Relaxed point defects in K2Sn2O3 (Pnma)

Each is one defect in a periodic cell, named by the atoms that it adds and removes. Nearby atoms may have rearranged, and its site needn't be the most stable one. Unless it was free, the lattice is the bulk crystal's, which may come from another functional.

One O vacancy (K16O23Sn16, charge +2), loosely relaxed in r2SCAN:
55
Lattice="0 5.9324 -8.7143 0 -5.9324 -8.7143 -13.0076 0 0" pbc="T T T"
O -9.583 -0.065 -16.055
O -2.881 -0.011 -15.071
Sn -1.545 -1.476 -14.572
Sn -9.048 1.298 -14.481
K -5.19 1.469 -14.413
O -10.962 1.465 -13.655
K -11.049 -1.668 -13.623
O -2.034 -1.434 -12.593
K -2.161 1.466 -12.549
Sn -4.044 -1.494 -12.08
K -7.77 -1.362 -11.784
Sn -11.519 1.4 -11.748
O -10.175 -2.821 -11.155
O -10.136 0.136 -11.123
O -3.636 -3 -10.748
O -3.622 2.943 -10.731
O -3.665 -0.069 -10.643
Sn -4.93 -4.492 -10.245
Sn -4.944 1.47 -10.222
K -1.431 -1.554 -9.993
K -1.347 4.438 -10.043
Sn -10.556 -1.405 -9.723
K -8.383 -4.165 -9.382
O -8.573 -1.4 -9.199
O -8.621 3.988 -9.208
K -8.391 1.347 -9.134
Sn -10.483 4.781 -9.135
O -4.492 -4.429 -8.258
O -4.437 1.52 -8.248
K -4.482 -1.486 -8.134
K -4.411 4.42 -8.134
Sn -2.505 -4.454 -7.718
Sn -2.433 1.479 -7.731
K -11.989 -4.166 -7.464
K -11.692 1.495 -7.257
Sn -8.041 4.349 -7.266
Sn -8.075 -1.509 -7.209
O -9.475 -3.019 -6.911
O -9.344 0.024 -6.732
O -9.332 2.974 -6.509
O -2.841 -0.016 -6.386
O -2.905 -3.021 -6.29
O -2.802 2.911 -6.298
Sn -1.572 -1.527 -5.886
K -5.072 1.462 -5.651
Sn -8.898 1.399 -5.252
K -11.064 -1.436 -5.181
O -10.879 1.304 -4.665
O -2.028 -1.472 -3.904
K -2.005 1.462 -3.78
Sn -4.022 -1.487 -3.355
K -7.608 -1.078 -2.785
Sn -11.417 1.479 -2.707
O -10.048 0.106 -1.954
O -3.607 -0.066 -1.919

One O vacancy (K16O23Sn16, charge +1, atomic moments summing to 0.5 μB), loosely relaxed in r2SCAN:
55
Lattice="0 5.9324 -8.7143 0 -5.9324 -8.7143 -13.0076 0 0" pbc="T T T"
O -9.509 0.01 -16.037
O -2.893 -0.048 -15.08
Sn -1.573 -1.533 -14.593
Sn -9.033 1.347 -14.422
K -5.186 1.447 -14.396
O -10.949 1.372 -13.677
K -11.098 -1.476 -13.525
O -2.069 -1.502 -12.618
K -2.042 1.413 -12.525
Sn -4.063 -1.533 -12.076
K -7.815 -1.377 -11.803
Sn -11.378 1.597 -11.667
O -10.168 -2.826 -11.161
O -10.075 0.131 -11.103
O -3.645 -3.028 -10.733
O -3.661 -0.098 -10.654
O -3.588 2.905 -10.747
Sn -4.939 1.449 -10.256
Sn -4.938 -4.526 -10.233
K -1.365 -1.499 -10.051
K -1.295 4.377 -10.072
Sn -10.55 -1.365 -9.753
K -8.405 -4.174 -9.339
O -8.556 -1.41 -9.198
K -8.421 1.372 -9.24
O -8.592 4.029 -9.162
Sn -10.5 4.732 -9.215
O -4.458 1.491 -8.276
O -4.486 -4.443 -8.249
K -4.482 -1.521 -8.165
K -4.447 4.399 -8.14
Sn -2.495 -4.48 -7.708
Sn -2.459 1.453 -7.738
K -11.911 -4.207 -7.451
K -11.68 1.578 -7.27
Sn -8.079 -1.446 -7.209
Sn -8.052 4.403 -7.21
O -9.455 -2.95 -6.848
O -9.346 0.107 -6.776
O -2.874 -0.051 -6.405
O -9.401 3.075 -6.441
O -2.896 -3.053 -6.272
O -2.865 2.876 -6.308
Sn -1.578 -1.538 -5.891
K -5.131 1.405 -5.691
Sn -8.939 1.456 -5.259
K -11.061 -1.435 -5.151
O -10.91 1.285 -4.668
O -2.035 -1.456 -3.909
K -2.01 1.446 -3.76
Sn -4.022 -1.512 -3.346
K -7.716 -1.17 -2.837
Sn -11.418 1.491 -2.707
O -10.04 0.115 -1.98
O -3.607 -0.103 -1.894

One K vacancy (K15O24Sn16, charge -1), loosely relaxed in r2SCAN:
55
Lattice="0 5.9324 -8.7143 0 -5.9324 -8.7143 -13.0076 0 0" pbc="T T T"
O -9.042 0 -15.4
O -2.873 0.008 -15.001
Sn -1.592 -1.515 -14.526
K -5.165 1.474 -14.354
K -11.016 -1.277 -14.04
Sn -8.778 1.483 -14.014
O -10.782 1.48 -13.589
O -2.087 -1.485 -12.55
K -2.007 1.475 -12.458
Sn -4.072 -1.474 -11.991
K -7.932 -1.603 -11.802
Sn -11.391 1.498 -11.663
O -10.116 3.013 -11.155
O -10.248 -2.926 -11.149
O -10.101 0.013 -11.106
O -3.678 -2.969 -10.639
O -3.598 -0.044 -10.586
O -3.591 2.966 -10.639
Sn -5.01 -4.458 -10.154
Sn -4.924 1.473 -10.189
K -1.285 -1.61 -10.023
K -1.291 4.549 -10.03
Sn -10.577 -1.455 -9.754
Sn -10.573 4.429 -9.738
K -8.507 1.5 -9.427
O -8.577 -1.539 -9.233
O -8.57 4.45 -9.214
K -8.863 -4.433 -9.056
O -4.474 -4.442 -8.191
O -4.447 1.506 -8.215
K -4.418 -1.494 -8.136
K -4.423 4.448 -8.124
Sn -2.455 -4.45 -7.663
Sn -2.472 1.484 -7.628
K -11.676 1.488 -7.452
Sn -7.936 -1.367 -7.312
Sn -7.943 4.346 -7.282
O -9.359 0.042 -6.857
O -9.374 2.958 -6.785
O -9.02 -2.936 -6.65
O -2.873 -3.002 -6.252
O -2.94 0.008 -6.276
O -2.936 2.928 -6.235
Sn -1.586 -1.466 -5.822
K -5.259 1.475 -5.706
Sn -9.002 1.471 -5.421
K -11.006 -1.674 -5.331
O -10.977 1.43 -4.892
O -2.087 -1.449 -3.847
K -2.112 1.473 -3.756
Sn -4.068 -1.5 -3.282
K -7.933 -1.318 -3.071
Sn -11.526 1.487 -2.925
O -10.225 0.022 -2.344
O -3.685 -0.034 -1.893

One Sn vacancy (K16O24Sn15, charge -2), loosely relaxed in r2SCAN:
55
Lattice="0 5.9324 -8.7143 0 -5.9324 -8.7143 -13.0076 0 0" pbc="T T T"
O -9.86 -0.157 -16.13
O -2.853 -0.111 -15.112
Sn -1.576 -1.635 -14.569
K -5.164 1.465 -14.438
K -11.069 -0.913 -13.702
O -12.052 1.636 -13.186
K -1.728 1.411 -12.772
O -2.075 -1.513 -12.589
Sn -4.065 -1.552 -12.055
K -8.024 -1.628 -12.017
O -10.225 0.01 -11.266
Sn -11.646 1.569 -11.214
O -10.17 -2.954 -11.131
O -3.43 2.768 -11.087
O -10.239 3.073 -11.054
O -3.684 -3.112 -10.772
O -3.666 -0.194 -10.549
Sn -4.854 1.466 -10.398
Sn -4.973 -4.618 -10.226
K -1.207 4.235 -10.204
K -1.231 -1.317 -10.06
Sn -10.525 -1.414 -9.803
K -8.436 1.417 -9.625
O -8.507 -1.374 -9.352
Sn -10.513 4.444 -9.34
K -8.623 -4.222 -8.997
O -8.483 3.964 -8.976
O -4.432 1.726 -8.421
O -4.421 -4.499 -8.263
K -4.505 -1.648 -8.311
K -4.588 4.443 -8.04
Sn -2.471 1.518 -7.786
Sn -2.413 -4.544 -7.743
Sn -7.988 -1.269 -7.333
K -11.485 1.591 -7.234
O -9 0.549 -7.078
Sn -8.198 4.706 -7.088
K -11.447 -4.068 -7.023
O -9.344 -2.558 -6.726
O -2.972 -0.147 -6.704
O -2.799 -3.102 -6.308
O -2.917 2.773 -6.193
Sn -1.554 -1.478 -6.033
K -5.228 1.194 -5.899
O -9.163 3.329 -5.872
Sn -8.765 1.432 -5.239
K -10.918 -1.767 -4.749
O -10.716 1.047 -4.709
O -2.051 -1.262 -4.063
K -1.965 1.467 -3.681
Sn -4 -1.524 -3.456
K -7.987 -1.35 -2.816
Sn -11.354 1.367 -2.79
O -3.664 -0.236 -1.868
O -10.058 0.073 -1.894

One Sn vacancy (K16O24Sn15, charge -1, atomic moments summing to 0.7 μB), loosely relaxed in r2SCAN:
55
Lattice="0 5.9324 -8.7143 0 -5.9324 -8.7143 -13.0076 0 0" pbc="T T T"
O -10.07 -0.323 -16.316
Sn -8.245 -1.119 -15.753
O -2.858 -0.126 -15.13
Sn -1.582 -1.647 -14.595
K -5.13 1.483 -14.422
K -11.112 -1.004 -13.557
O -12.042 1.642 -13.113
K -1.746 1.395 -12.77
O -2.064 -1.532 -12.609
Sn -4.06 -1.563 -12.077
K -7.986 -1.59 -11.964
O -10.218 0.059 -11.175
Sn -11.616 1.601 -11.159
O -10.185 -2.901 -11.137
O -3.451 2.761 -11.113
O -10.174 3.13 -10.999
O -3.683 -3.118 -10.784
O -3.668 -0.197 -10.581
Sn -4.865 1.455 -10.418
Sn -4.973 -4.617 -10.234
K -1.284 4.254 -10.213
K -1.296 -1.415 -10.039
Sn -10.526 -1.405 -9.744
K -8.379 1.411 -9.551
Sn -10.292 4.501 -9.435
O -8.5 -1.367 -9.318
K -8.598 -4.158 -9.015
O -8.327 4.03 -8.953
O -4.452 1.714 -8.437
O -4.428 -4.507 -8.27
K -4.528 -1.646 -8.32
K -4.608 4.437 -8.056
Sn -2.418 -4.556 -7.758
Sn -2.486 1.512 -7.815
Sn -8.06 -1.289 -7.282
K -11.611 1.406 -7.212
K -11.537 -4.106 -6.973
O -9.074 0.532 -7.044
O -9.414 -2.621 -6.768
O -2.964 -0.161 -6.735
O -2.782 -3.11 -6.326
O -2.922 2.762 -6.214
Sn -1.551 -1.482 -6.042
K -5.197 1.186 -5.887
O -9.12 3.382 -5.891
Sn -8.784 1.464 -5.244
K -10.901 -1.744 -4.755
O -10.743 1.135 -4.699
O -2.06 -1.265 -4.077
K -1.963 1.46 -3.694
Sn -4.009 -1.529 -3.483
K -7.767 -1.304 -2.876
Sn -11.347 1.397 -2.769
O -9.938 0.112 -1.967
O -3.684 -0.249 -1.886

One interstitial O atom (K16O25Sn16, charge -2), loosely relaxed in r2SCAN:
57
Lattice="0 5.9324 -8.7143 0 -5.9324 -8.7143 -13.0076 0 0" pbc="T T T"
O -6.841 0.169 -15.997
O -9.523 -0.334 -15.191
O -2.829 0.217 -15.238
Sn -1.544 -1.272 -14.696
K -5.283 1.617 -14.647
Sn -8.887 1.279 -14.132
K -11.094 -1.773 -13.737
O -10.944 1.47 -13.51
O -2.005 -1.123 -12.719
K -2.023 1.659 -12.572
Sn -3.997 -1.286 -12.158
K -7.906 -1.533 -11.875
Sn -11.449 1.408 -11.555
O -10.233 -2.949 -11.319
O -3.457 -2.918 -11.056
O -10.104 -0.031 -11.013
O -10.236 2.972 -11.036
O -3.558 3.033 -10.748
O -3.645 0.011 -10.583
Sn -4.829 -4.237 -10.294
K -1.292 -1.386 -10.166
Sn -4.923 1.589 -10.226
K -1.3 4.566 -9.988
Sn -10.534 -1.616 -9.782
Sn -10.529 4.362 -9.534
O -8.542 -1.676 -9.265
K -8.582 1.473 -9.161
K -8.31 -4.66 -9.146
O -8.55 4.289 -9.063
O -4.208 -3.916 -8.396
O -4.444 1.619 -8.241
K -4.66 4.776 -8.069
K -4.498 -1.25 -7.992
Sn -2.298 -4.154 -7.742
Sn -2.471 1.671 -7.686
K -11.589 -4.703 -7.368
K -11.804 1.104 -7.394
Sn -8.099 -1.696 -7.271
Sn -7.932 4.369 -7.059
O -9.348 -3.269 -6.895
O -9.728 2.623 -6.854
O -9.493 -0.286 -6.806
O -2.849 0.219 -6.272
O -2.89 3.145 -6.308
O -2.748 -2.808 -6.246
Sn -1.498 -1.264 -5.818
K -5.307 1.85 -5.714
Sn -9.111 1.292 -5.491
K -10.933 -1.698 -4.918
O -11.087 1.109 -4.766
K -1.916 1.589 -3.912
O -2.012 -1.267 -3.846
Sn -4.01 -1.335 -3.292
K -7.922 -1.56 -2.924
Sn -11.458 1.341 -2.777
O -10.093 -0.02 -2.135
O -3.613 0.048 -1.816

One interstitial O atom (K16O25Sn16, charge -1, atomic moments summing to 0.7 μB), loosely relaxed in r2SCAN:
57
Lattice="0 5.9324 -8.7143 0 -5.9324 -8.7143 -13.0076 0 0" pbc="T T T"
O -6.729 -0.174 -16.092
O -9.595 -0.188 -15.385
O -2.821 0.154 -15.27
Sn -1.523 -1.298 -14.657
K -5.288 1.409 -14.67
Sn -9.039 1.305 -14.082
K -11.052 -1.624 -13.637
O -11.054 1.395 -13.518
O -2.025 -1.119 -12.692
K -2.049 1.656 -12.578
Sn -4.015 -1.286 -12.142
K -7.824 -1.536 -11.749
Sn -11.508 1.423 -11.536
O -10.168 -2.926 -11.258
O -10.245 3.003 -11.192
O -3.504 -2.919 -11.033
O -10.138 -0.011 -11.007
O -3.61 3.038 -10.751
O -3.672 0.004 -10.559
Sn -4.865 -4.266 -10.302
Sn -4.939 1.578 -10.197
K -1.322 -1.364 -10.135
K -1.343 4.541 -10.004
Sn -10.541 -1.584 -9.744
Sn -10.602 4.364 -9.688
O -8.556 -1.618 -9.19
K -8.562 1.42 -9.216
K -8.331 -4.649 -9.094
O -8.636 4.212 -9.127
O -4.271 -3.988 -8.387
O -4.432 1.652 -8.219
K -4.526 4.621 -8.169
K -4.492 -1.294 -7.991
Sn -2.339 -4.205 -7.777
Sn -2.447 1.643 -7.679
K -11.689 -4.581 -7.413
K -11.709 1.267 -7.352
Sn -8.081 -1.644 -7.206
Sn -8.154 4.37 -7.149
O -9.393 -3.159 -6.777
O -9.4 -0.148 -6.759
O -9.488 2.764 -6.734
O -2.748 -2.856 -6.273
O -2.851 0.174 -6.295
O -2.831 3.088 -6.264
Sn -1.505 -1.307 -5.835
K -5.182 1.767 -5.649
Sn -8.981 1.328 -5.372
K -10.971 -1.63 -4.947
O -10.972 1.249 -4.781
O -2.03 -1.314 -3.865
K -1.931 1.558 -3.865
Sn -4.033 -1.351 -3.332
K -7.855 -1.546 -2.948
Sn -11.416 1.401 -2.8
O -10.065 -0.002 -2.195
O -3.625 0.051 -1.875

One interstitial K atom (K17O24Sn16, charge +1), loosely relaxed in r2SCAN:
57
Lattice="0 5.9324 -8.7143 0 -5.9324 -8.7143 -13.0076 0 0" pbc="T T T"
O -9.394 0.054 -15.289
O -2.971 -0.177 -14.958
Sn -1.654 -1.667 -14.476
K -5.163 1.382 -14.242
Sn -9.033 1.6 -13.968
K -11.17 -1.375 -13.808
O -11.013 1.573 -13.429
O -2.149 -1.597 -12.499
K -2.01 1.274 -12.457
Sn -4.125 -1.681 -11.93
O -10.385 -2.596 -11.584
K -7.732 -0.459 -11.567
K -7.98 -3.553 -11.416
Sn -11.473 1.729 -11.438
O -10.184 3.325 -11.158
O -10.141 0.3 -10.804
O -3.599 2.72 -10.834
O -3.63 -3.189 -10.623
O -3.742 -0.259 -10.489
Sn -4.966 1.356 -10.191
Sn -4.921 -4.684 -10.107
K -1.322 4.24 -10.026
K -1.38 -1.685 -9.947
Sn -10.629 -1.466 -9.859
Sn -10.491 4.75 -9.683
O -8.63 -1.809 -9.371
K -8.609 1.765 -9.177
O -8.529 4.531 -9.02
K -8.305 -4.586 -8.658
O -4.497 1.515 -8.229
O -4.52 -4.565 -8.118
K -4.516 -1.678 -8.105
K -4.562 4.31 -7.98
Sn -2.515 1.383 -7.663
Sn -2.51 -4.619 -7.576
K -11.875 1.41 -7.462
K -11.736 -4.355 -7.36
Sn -8.131 -1.47 -7.397
O -9.502 0.034 -7.152
Sn -8.159 4.4 -7.004
O -9.588 2.946 -6.778
O -9.397 -2.938 -6.706
O -2.964 -0.202 -6.449
O -2.9 -3.189 -6.14
O -2.932 2.719 -6.144
Sn -1.617 -1.62 -5.846
K -5.21 1.231 -5.695
Sn -9.089 1.333 -5.62
K -11.104 -1.517 -5.035
O -10.992 1.189 -4.876
O -2.082 -1.452 -3.871
K -2.026 1.337 -3.694
Sn -4.048 -1.597 -3.289
K -7.779 -1.45 -2.92
Sn -11.432 1.554 -2.903
O -9.85 0.445 -2.109
O -3.651 -0.302 -1.724

One interstitial Sn atom (K16O24Sn17, charge +2), loosely relaxed in r2SCAN:
57
Lattice="0 5.9324 -8.7143 0 -5.9324 -8.7143 -13.0076 0 0" pbc="T T T"
O -9.46 0.453 -15.476
O -2.944 -0.159 -15.155
Sn -1.583 -1.548 -14.57
K -5.191 1.372 -14.448
Sn -9.182 1.845 -13.973
K -11.013 -1.183 -13.57
O -11.107 1.583 -13.319
O -2.012 -1.451 -12.593
K -2.012 1.384 -12.477
Sn -4 -1.538 -12.046
K -7.611 -1.539 -11.813
O -10.016 -3.029 -11.659
Sn -11.428 1.324 -11.274
O -9.95 -0.096 -11.106
O -3.595 2.881 -10.756
O -10.254 2.955 -10.838
O -3.573 -3.048 -10.724
O -3.605 -0.123 -10.599
Sn -4.909 -4.545 -10.313
Sn -4.903 1.406 -10.222
Sn -10.449 -1.772 -10.039
K -1.296 -1.497 -10.023
K -1.468 4.386 -9.955
K -8.398 -4.582 -9.558
Sn -10.595 4.56 -9.576
K -8.379 1.641 -9.447
O -8.549 -1.918 -9.24
O -8.612 4.57 -9.048
O -4.482 -4.535 -8.32
K -4.4 -1.618 -8.227
O -4.427 1.497 -8.238
K -4.567 4.345 -8.121
Sn -2.501 -4.578 -7.757
Sn -2.429 1.421 -7.718
K -11.906 -4.347 -7.279
Sn -7.93 -1.577 -7.341
O -8.995 0.252 -7.221
K -12.006 2.494 -7.246
Sn -8.171 4.763 -7.063
Sn -10.934 -0.551 -6.918
O -2.829 -0.164 -6.477
O -9.481 3.234 -6.501
O -9.765 -2.247 -6.373
O -2.893 -3.168 -6.302
O -2.784 2.762 -6.186
Sn -1.564 -1.662 -5.958
K -5.032 1.29 -5.642
Sn -8.748 1.594 -5.532
O -10.682 0.835 -5.167
K -11.808 -1.767 -4.035
O -1.929 -1.571 -3.938
K -2.001 1.405 -3.774
Sn -3.971 -1.586 -3.422
Sn -11.379 1.398 -3.209
K -7.906 -1.455 -3.027
O -10.21 -0.044 -2.384
O -3.598 -0.121 -2.026

One interstitial Sn atom (K16O24Sn17, charge +1, atomic moments summing to 0.5 μB), relaxed in r2SCAN:
57
Lattice="0 5.9324 -8.7143 0 -5.9324 -8.7143 -13.0076 0 0" pbc="T T T"
O -9.436 0.388 -15.501
O -2.966 -0.17 -15.12
Sn -1.596 -1.56 -14.551
K -5.272 1.363 -14.461
Sn -9.124 1.797 -14.016
K -10.96 -1.205 -13.582
O -11.069 1.593 -13.364
O -2.023 -1.453 -12.573
K -2.037 1.387 -12.498
Sn -4.01 -1.538 -12.022
K -7.658 -1.499 -11.841
O -9.994 -3.001 -11.597
Sn -11.432 1.337 -11.322
O -9.985 -0.1 -11.145
O -10.239 2.948 -10.858
O -3.609 2.88 -10.767
O -3.576 -3.047 -10.699
O -3.615 -0.119 -10.577
Sn -4.917 -4.55 -10.309
Sn -4.925 1.413 -10.221
Sn -10.431 -1.725 -9.966
K -1.261 -1.477 -10.013
K -1.454 4.368 -9.981
K -8.438 -4.534 -9.571
Sn -10.58 4.554 -9.603
K -8.471 1.542 -9.361
O -8.474 -1.807 -9.281
O -8.59 4.572 -9.096
O -4.506 -4.567 -8.314
K -4.414 -1.625 -8.239
O -4.448 1.532 -8.241
K -4.566 4.355 -8.133
Sn -2.534 -4.579 -7.714
Sn -2.457 1.424 -7.695
K -11.848 -4.274 -7.294
Sn -7.849 -1.601 -7.35
K -11.944 2.487 -7.22
O -8.901 0.189 -7.055
Sn -8.112 4.75 -7.117
Sn -10.937 -0.594 -6.924
O -9.597 -2.428 -6.528
O -2.901 -0.156 -6.463
O -9.385 3.229 -6.533
O -3 -3.182 -6.267
O -2.816 2.761 -6.159
Sn -1.632 -1.68 -5.984
K -5.091 1.293 -5.654
Sn -8.731 1.602 -5.46
O -10.695 1.036 -5.13
K -11.837 -1.746 -4.057
O -1.965 -1.561 -3.951
K -2.005 1.398 -3.767
Sn -3.995 -1.577 -3.421
Sn -11.371 1.45 -3.183
K -7.931 -1.493 -3.046
O -10.215 -0.047 -2.409
O -3.598 -0.124 -2.014

O in place of one K atom (K15O25Sn16, charge +1), loosely relaxed in r2SCAN:
56
Lattice="0 5.9324 -8.7143 0 -5.9324 -8.7143 -13.0076 0 0" pbc="T T T"
O -9.274 0.076 -15.474
O -2.827 -0.063 -15.239
Sn -1.512 -1.52 -14.694
K -5.047 1.371 -14.509
Sn -8.889 1.527 -14.098
K -11.02 -1.279 -13.617
O -10.886 1.528 -13.571
O -1.957 -1.412 -12.71
K -1.954 1.463 -12.534
Sn -3.94 -1.47 -12.143
K -7.406 -0.659 -11.57
Sn -11.383 1.647 -11.597
K -7.605 3.773 -11.426
O -10.217 3.296 -11.343
O -10.046 0.054 -11.133
O -3.543 -3.015 -10.857
O -3.577 2.948 -10.775
O -3.533 -0.081 -10.676
Sn -4.9 -4.466 -10.361
Sn -4.858 1.436 -10.29
O -11.388 -2.701 -10.163
K -1.185 -1.684 -10.178
K -1.319 4.444 -10.142
Sn -10.237 -1.207 -9.648
Sn -10.554 4.437 -9.644
O -8.364 -1.689 -9.251
K -8.367 -4.551 -9.213
O -8.577 4.472 -9.127
O -4.408 -4.432 -8.38
K -4.332 -1.524 -8.266
O -4.394 1.494 -8.32
K -4.429 4.404 -8.249
Sn -2.405 -4.48 -7.842
O -10.824 -0.411 -7.84
Sn -2.407 1.459 -7.777
K -11.559 -4.361 -7.569
Sn -7.927 -1.471 -7.244
K -11.845 2.034 -7.247
Sn -8.016 4.431 -7.181
O -9.571 -0.025 -7.022
O -9.234 -2.925 -6.779
O -9.415 3.091 -6.476
O -2.816 -3.066 -6.4
O -2.833 -0.054 -6.45
O -2.825 2.882 -6.337
Sn -1.517 -1.547 -5.972
K -5.16 1.468 -5.807
Sn -9.039 1.502 -5.341
K -11.034 -1.506 -5.1
O -10.869 1.737 -4.504
O -2.013 -1.518 -3.996
K -2.1 1.406 -3.965
Sn -4.01 -1.54 -3.459
Sn -11.778 1.491 -2.666
O -3.621 -0.072 -2.072
O -10.349 0.334 -1.877

O in place of one K atom (K15O25Sn16, charge -1), loosely relaxed in r2SCAN:
56
Lattice="0 5.9324 -8.7143 0 -5.9324 -8.7143 -13.0076 0 0" pbc="T T T"
O -8.863 0.34 -15.755
K -11.329 -0.575 -15.182
O -2.855 -0.137 -14.943
Sn -1.565 -1.629 -14.354
K -5.108 1.323 -14.248
Sn -8.686 1.634 -14.154
O -10.676 1.556 -13.736
O -2.148 -1.521 -12.411
K -2.016 1.361 -12.362
K -8.188 -1.345 -11.993
Sn -4.129 -1.567 -11.865
Sn -11.451 1.624 -11.865
O -10.227 3.28 -11.491
O -10.287 -2.737 -11.097
O -10.168 0.288 -11.02
O -3.594 2.813 -10.668
O -3.704 -3.112 -10.59
O -3.668 -0.185 -10.408
Sn -4.939 1.388 -10.075
Sn -5.01 -4.59 -10.023
K -1.32 -1.693 -9.913
K -1.277 4.337 -9.915
Sn -10.408 4.5 -9.931
Sn -10.627 -1.241 -9.722
K -8.433 1.543 -9.488
K -8.632 -4.086 -9.21
O -8.612 -1.323 -9.24
O -8.562 4.239 -9.214
O -11.914 4.127 -8.791
O -4.431 -4.496 -8.076
O -4.404 1.537 -8.123
K -4.403 -1.623 -8.038
K -4.379 4.345 -8.012
Sn -2.418 -4.55 -7.545
Sn -2.435 1.403 -7.534
Sn -7.842 -1.065 -7.363
K -11.652 1.88 -7.341
Sn -7.902 4.499 -7.266
O -9.214 0.423 -6.964
O -8.888 -2.585 -6.519
O -9.37 3.388 -6.37
O -2.931 -0.143 -6.285
O -2.831 -3.144 -6.086
O -2.869 2.773 -6.049
Sn -1.565 -1.569 -5.72
K -5.21 1.366 -5.629
K -10.995 -1.47 -5.4
Sn -8.935 1.668 -5.338
O -10.873 1.349 -4.786
O -2.106 -1.451 -3.762
K -2.094 1.373 -3.615
Sn -4.075 -1.573 -3.202
K -7.812 -1.233 -3.192
Sn -11.522 1.657 -2.88
O -10.142 0.3 -2.101
O -3.707 -0.183 -1.731

O in place of one K atom (K15O25Sn16, charge -3), loosely relaxed in r2SCAN:
56
Lattice="0 5.9324 -8.7143 0 -5.9324 -8.7143 -13.0076 0 0" pbc="T T T"
O -8.781 -0.077 -15.214
O -2.974 -0.011 -14.796
Sn -1.578 -1.447 -14.332
K -5.197 1.504 -14.166
K -10.934 -1.349 -14.13
Sn -8.626 1.443 -13.824
O -10.661 1.492 -13.707
O -2.14 -1.492 -12.378
K -1.936 1.477 -11.986
O -10.517 -2.665 -11.866
K -8.061 -1.76 -11.768
Sn -4.119 -1.487 -11.832
Sn -11.303 1.437 -11.771
O -10.082 3.054 -11.289
O -9.94 0.062 -11.22
O -3.719 -3.012 -10.519
O -3.736 2.929 -10.519
O -3.697 -0.062 -10.427
Sn -10.921 -1.672 -10.059
Sn -5.018 1.436 -9.963
Sn -5.047 -4.477 -9.949
K -1.165 -2.125 -9.894
Sn -10.625 4.438 -9.886
O -11.935 -3.622 -9.789
K -8.56 1.543 -9.522
O -9.003 -2.115 -9.311
O -8.656 4.581 -9.256
K -9.76 -4.534 -8.543
O -4.495 -4.356 -7.991
K -4.321 -1.484 -7.988
O -4.356 1.483 -8.043
K -4.3 4.403 -8.025
Sn -7.906 -1.532 -7.71
K -11.553 1.23 -7.676
Sn -2.37 1.466 -7.488
Sn -2.504 -4.437 -7.391
Sn -7.844 4.317 -7.411
O -9.133 0.026 -7.205
O -9.28 2.929 -6.939
O -8.651 -2.828 -6.334
O -2.833 0.004 -6.11
O -2.838 2.929 -6.11
O -2.899 -3.003 -5.967
Sn -1.532 -1.51 -5.565
Sn -8.894 1.374 -5.646
K -5.223 1.52 -5.601
K -10.844 -1.622 -5.201
O -10.81 1.149 -5.139
K -2.204 1.514 -3.763
O -2.092 -1.412 -3.604
Sn -4.073 -1.453 -3.08
K -7.956 -1.084 -3.072
Sn -11.663 1.541 -3.104
O -10.323 0.053 -2.45
O -3.673 -0.044 -1.629
K -0.963 -0.483 -1.304

O in place of one K atom (K15O25Sn16, charge -2, atomic moments summing to 0.7 μB), loosely relaxed in r2SCAN:
56
Lattice="0 5.9324 -8.7143 0 -5.9324 -8.7143 -13.0076 0 0" pbc="T T T"
O -8.759 0.409 -15.599
K -11.239 -0.65 -15.119
O -2.846 -0.153 -14.931
Sn -1.548 -1.65 -14.347
K -5.142 1.276 -14.268
Sn -8.696 1.795 -14.091
O -10.69 1.666 -13.704
O -2.169 -1.563 -12.408
K -2.025 1.333 -12.363
K -8.256 -1.318 -12.11
Sn -4.145 -1.601 -11.865
Sn -11.452 1.703 -11.814
O -10.229 3.273 -11.287
O -10.27 -2.732 -11.12
O -10.198 0.268 -11.088
O -3.616 2.788 -10.685
O -3.709 -3.131 -10.574
O -3.694 -0.204 -10.421
Sn -4.97 1.369 -10.08
Sn -5.007 -4.623 -10.023
K -1.295 -1.734 -9.931
K -1.196 4.278 -9.934
Sn -10.633 -1.237 -9.768
Sn -10.568 4.693 -9.843
K -8.588 1.688 -9.524
O -8.613 -1.292 -9.307
K -8.727 -4.135 -9.19
O -8.635 4.385 -9.131
O -11.961 3.839 -8.682
O -4.423 -4.534 -8.078
O -4.412 1.514 -8.134
K -4.421 -1.652 -8.038
K -4.336 4.319 -8.031
Sn -2.438 1.365 -7.556
Sn -2.411 -4.577 -7.543
Sn -7.887 -1.046 -7.42
K -11.676 1.684 -7.401
Sn -7.828 4.571 -7.264
O -9.198 0.484 -7.018
O -8.993 -2.542 -6.615
O -2.948 -0.167 -6.288
O -9.216 3.472 -6.243
O -2.839 -3.163 -6.094
O -2.85 2.753 -6.08
Sn -1.57 -1.588 -5.733
K -5.225 1.355 -5.64
Sn -8.905 1.666 -5.338
K -10.933 -1.368 -5.211
O -10.888 1.466 -4.903
O -2.092 -1.48 -3.772
K -2.065 1.351 -3.596
Sn -4.064 -1.587 -3.218
K -7.832 -1.236 -3.012
Sn -11.44 1.617 -2.946
O -9.948 0.275 -2.472
O -3.684 -0.199 -1.744
